Relaxed point defects in MgCa3Se4 (Cmmm)

Each is one defect in a periodic cell, named by the atoms that it adds and removes. Nearby atoms may have rearranged, and its site needn't be the most stable one. Unless it was free, the lattice is the bulk crystal's, which may come from another functional.

Se in place of one Ca atom (Ca17Mg6Se25, charge +2), loosely relaxed in r2SCAN+rVV10:
48
Lattice="-5.8075 4.1017 -8.2038 5.8075 4.1017 -8.2038 0 -8.2035 -8.2038" pbc="T T T"
Mg -0.008 0.166 -20.682
Ca -2.908 -2.025 -18.479
Ca 2.897 -2.043 -18.456
Se -0.009 1.885 -18.492
Se -0.012 -2.157 -18.271
Se -2.836 -0.006 -16.409
Mg -0.006 -0.017 -16.411
Se 2.819 0.004 -16.41
Ca -0.01 4.037 -16.389
Se -5.803 -2.144 -14.454
Se -0.005 -2.062 -14.466
Ca -2.896 -2.033 -14.351
Ca 2.888 -2.041 -14.37
Ca -2.915 2.055 -14.36
Ca 2.896 2.051 -14.358
Se 0.002 6.318 -14.392
Se -0.01 1.905 -14.304
Mg -0.01 -0.197 -12.51
Se -3.026 -4.107 -12.311
Ca -0.008 -4.106 -12.305
Se 3.011 -4.1 -12.314
Se -2.791 0.002 -12.303
Se 2.763 0.005 -12.3
Ca 5.788 -0.013 -12.309
Se -3.026 4.11 -12.304
Ca -0.012 4.133 -12.337
Se 3.007 4.103 -12.298
Ca 2.898 -2.052 -10.25
Se -0.008 -1.867 -10.301
Ca -2.93 2.028 -10.27
Se 0.002 -6.318 -10.239
Ca -2.915 -2.057 -10.249
Ca 2.905 2.044 -10.244
Se 5.805 2.136 -10.168
Se -0.019 2.192 -10.021
Se -0.118 4.015 -8.271
Ca -0.008 -4.045 -8.235
Se -2.832 0.006 -8.203
Mg -0.01 -0.033 -8.153
Se 2.811 0.002 -8.201
Se -2.631 4.095 -8.214
Se 2.817 4.101 -8.207
Mg 5.493 4.102 -8.211
Se -0.014 2.122 -6.346
Ca 2.895 2.05 -6.157
Se -0.009 -1.907 -6.113
Ca -2.911 2.031 -6.135
Mg -0.008 -0.171 -3.934

Se in place of one Ca atom (Ca17Mg6Se25, charge -3, atomic moments summing to 0.6 μB), relaxed in r2SCAN+rVV10:
48
Lattice="-5.8075 4.1017 -8.2038 5.8075 4.1017 -8.2038 0 -8.2035 -8.2038" pbc="T T T"
Se -0.011 1.999 -22.51
Mg 0.035 0.065 -20.674
Se 0.106 -1.509 -18.679
Ca 2.89 -2.023 -18.457
Se 0.042 2.071 -18.416
Ca -2.757 -2.179 -18.32
Se -2.792 0.006 -16.402
Mg 0.047 -0.015 -16.409
Se 2.883 0.022 -16.392
Ca 0.034 4.152 -16.36
Se -3.667 -4.158 -16.259
Ca -2.789 -2.113 -14.451
Ca 2.895 -2.077 -14.362
Se 0.032 1.985 -14.371
Se 0.063 -1.828 -14.282
Ca -2.857 2.035 -14.319
Ca 2.919 2.056 -14.321
Se -0.052 6.143 -14.239
Ca 0.05 -4.122 -12.405
Mg 0.048 -0.078 -12.398
Se -2.869 -4.062 -12.346
Se 2.975 -4.123 -12.292
Ca -5.753 0.015 -12.297
Se -2.836 -0.01 -12.307
Se 2.947 -0.024 -12.321
Se -2.986 4.07 -12.287
Se 2.934 4.1 -12.27
Ca -0.052 4.12 -11.9
Se 0.093 1.548 -10.459
Se -0.007 -6.225 -10.287
Ca 2.946 -2.066 -10.267
Ca -2.86 -2.035 -10.27
Se 0.042 -2.075 -10.223
Ca 2.883 2.023 -10.249
Ca -2.733 2.171 -10.102
Se -1.016 4.194 -8.78
Mg 5.458 4.086 -8.32
Ca 0.042 -4.151 -8.202
Se -2.789 -0.011 -8.182
Mg 0.038 0.034 -8.2
Se 2.864 -0.026 -8.188
Se 2.909 4.09 -8.215
Se 0.028 -1.985 -6.177
Ca -2.879 2.065 -6.161
Ca 2.865 2.04 -6.136
Se 0.002 1.766 -6.036
Mg 0.021 0 -4.074
Se -0.01 -1.963 -2.098

Se in place of one Mg atom (Ca18Mg5Se25, charge -3, atomic moments summing to 0.6 μB), relaxed in r2SCAN+rVV10:
48
Lattice="-5.8075 4.1017 -8.2038 5.8075 4.1017 -8.2038 0 -8.2035 -8.2038" pbc="T T T"
Se 0.091 1.965 -21.796
Mg 0.03 -0.199 -20.431
Ca -0.005 4.224 -20.362
Ca -2.99 -2.131 -18.423
Se 0.033 -1.952 -18.433
Ca 3.178 -2.191 -18.316
Se -0.009 1.964 -18.247
Se -2.84 -0.022 -16.421
Mg 0.023 -0.001 -16.404
Se 2.809 0.026 -16.42
Ca -0.005 4.196 -16.365
Ca 3.192 -2.185 -14.513
Ca -3.032 -2.139 -14.415
Se 0.017 -1.865 -14.44
Ca -2.887 2.004 -14.368
Ca 2.891 2.018 -14.362
Se 0.001 1.945 -14.339
Se -0.008 6.136 -14.222
Ca 0.027 -3.956 -12.526
Mg 0.004 -0.004 -12.361
Se -2.916 -4.18 -12.267
Se 2.996 -4.143 -12.313
Se -2.791 -0.02 -12.323
Se 2.81 -0.049 -12.35
Se -2.942 4.029 -12.329
Se 2.972 4.045 -12.309
Ca 0.017 4.07 -12.257
Se 0.096 -6.133 -10.932
Ca -2.944 -2.084 -10.299
Ca 2.934 -2.092 -10.299
Se 0.001 -1.938 -10.308
Se -0.02 1.86 -10.318
Ca 2.906 2.009 -10.256
Ca -2.945 2.036 -10.243
Ca 0.001 -4.091 -8.294
Mg -0.011 0.017 -8.263
Se 2.824 -0.061 -8.219
Se -2.833 -0.043 -8.218
Se 2.644 3.916 -8.212
Se -2.837 4.013 -8.208
Ca -0.07 4.048 -8.243
Se -0.245 -6.802 -8.138
Se -0.025 1.843 -6.286
Se 0.002 -1.979 -6.188
Ca 2.899 2.012 -6.153
Ca -2.933 2.031 -6.149
Mg -0.002 -0.068 -4.18
Se -0.016 -1.93 -2.06

Ca in place of one Se atom (Ca19Mg6Se23, charge -2), loosely relaxed in r2SCAN+rVV10:
48
Lattice="-5.8075 4.1017 -8.2038 5.8075 4.1017 -8.2038 0 -8.2035 -8.2038" pbc="T T T"
Ca 0.017 3.894 -20.593
Mg -0.455 0.28 -19.96
Ca 2.79 -1.963 -18.56
Ca -3.041 -2.075 -18.424
Se -0.092 -1.878 -18.411
Se -0.007 2.058 -18.129
Se -2.805 0.054 -16.46
Ca -0.01 -4.059 -16.412
Se 2.871 -0.024 -16.429
Se -2.88 -4.053 -16.318
Mg 0.104 0.07 -16.322
Ca -0.013 4.216 -16.333
Ca -5.017 -3.488 -14.429
Ca 3.342 -2.155 -14.362
Se 0.268 -1.855 -14.385
Ca -2.496 -1.754 -14.364
Ca 2.915 2.008 -14.367
Se -0.01 1.945 -14.283
Ca -2.943 2.059 -14.348
Se -0.019 6.133 -14.237
Se -2.962 -3.966 -12.412
Ca -0.034 -3.958 -12.401
Se 2.852 -0.032 -12.323
Se -3.003 4.107 -12.294
Ca -0.028 4.079 -12.251
Se 2.943 4.075 -12.309
Se 2.773 -4.156 -12.248
Se -2.792 0.052 -12.233
Mg 0.072 0.053 -12.23
Se -0.142 -6.148 -10.652
Ca 2.863 2.004 -10.294
Ca -2.911 -2.032 -10.226
Ca 2.859 -1.994 -10.239
Se -0.016 -1.928 -10.223
Se -0.035 1.944 -10.239
Ca -2.932 2.098 -10.204
Mg 5.325 4.367 -8.887
Se 2.802 4.061 -8.307
Ca 0.01 -4.29 -8.18
Se -2.84 0.012 -8.191
Mg -0.008 0.009 -8.187
Se 2.807 0.023 -8.182
Se -0.012 -1.924 -6.182
Se 0.007 1.96 -6.224
Ca -2.851 1.991 -6.128
Ca 2.889 2.073 -6.147
Mg -0.015 -0.008 -4.255
Se -0.034 -1.939 -2.143

Ca in place of one Se atom (Ca19Mg6Se23, charge -1, atomic moments summing to 1 μB), loosely relaxed in r2SCAN+rVV10:
48
Lattice="-5.8075 4.1017 -8.2038 5.8075 4.1017 -8.2038 0 -8.2035 -8.2038" pbc="T T T"
Mg -0.429 0.078 -19.919
Ca 2.807 -1.96 -18.545
Ca -3.005 -2.05 -18.412
Se -0.075 -1.949 -18.363
Se -0.014 2.038 -18.29
Se -2.776 0.093 -16.453
Ca -0.025 -4.104 -16.384
Se 2.865 0.014 -16.438
Ca -0.006 4.156 -16.359
Se -2.925 -4.029 -16.32
Mg 0.09 0.08 -16.335
Ca -5.091 -3.489 -14.437
Ca 3.123 -2.086 -14.379
Se 0.198 -1.878 -14.377
Ca -2.56 -1.752 -14.361
Ca 2.913 2.048 -14.366
Se 0.006 1.952 -14.306
Ca -2.911 2.094 -14.341
Se -0.004 6.098 -14.262
Ca -5.751 -0.146 -12.455
Se -2.985 -3.973 -12.401
Ca -0.041 -3.996 -12.374
Mg 0.061 0.049 -12.253
Se 2.861 -0.01 -12.33
Se -3.003 4.131 -12.28
Se 2.973 4.093 -12.297
Se 2.819 -4.097 -12.238
Se -2.77 0.09 -12.247
Ca -0.017 4.069 -12.243
Se -0.094 -6.147 -10.475
Ca -2.911 -2.009 -10.258
Ca 2.856 2.008 -10.293
Ca 2.853 -1.97 -10.233
Se -0.02 -1.92 -10.236
Se -0.026 1.934 -10.22
Ca -2.931 2.104 -10.203
Mg 5.345 4.155 -8.934
Se 2.831 4.103 -8.297
Ca 0.043 -4.171 -8.153
Se -2.837 0.016 -8.199
Mg -0.009 0.01 -8.196
Se 2.82 0.043 -8.179
Se -0.002 -1.91 -6.188
Se 0.014 1.958 -6.176
Ca -2.864 1.998 -6.134
Ca 2.924 2.09 -6.138
Mg 0.002 0.007 -4.237
Se -0.029 -2.017 -2.201
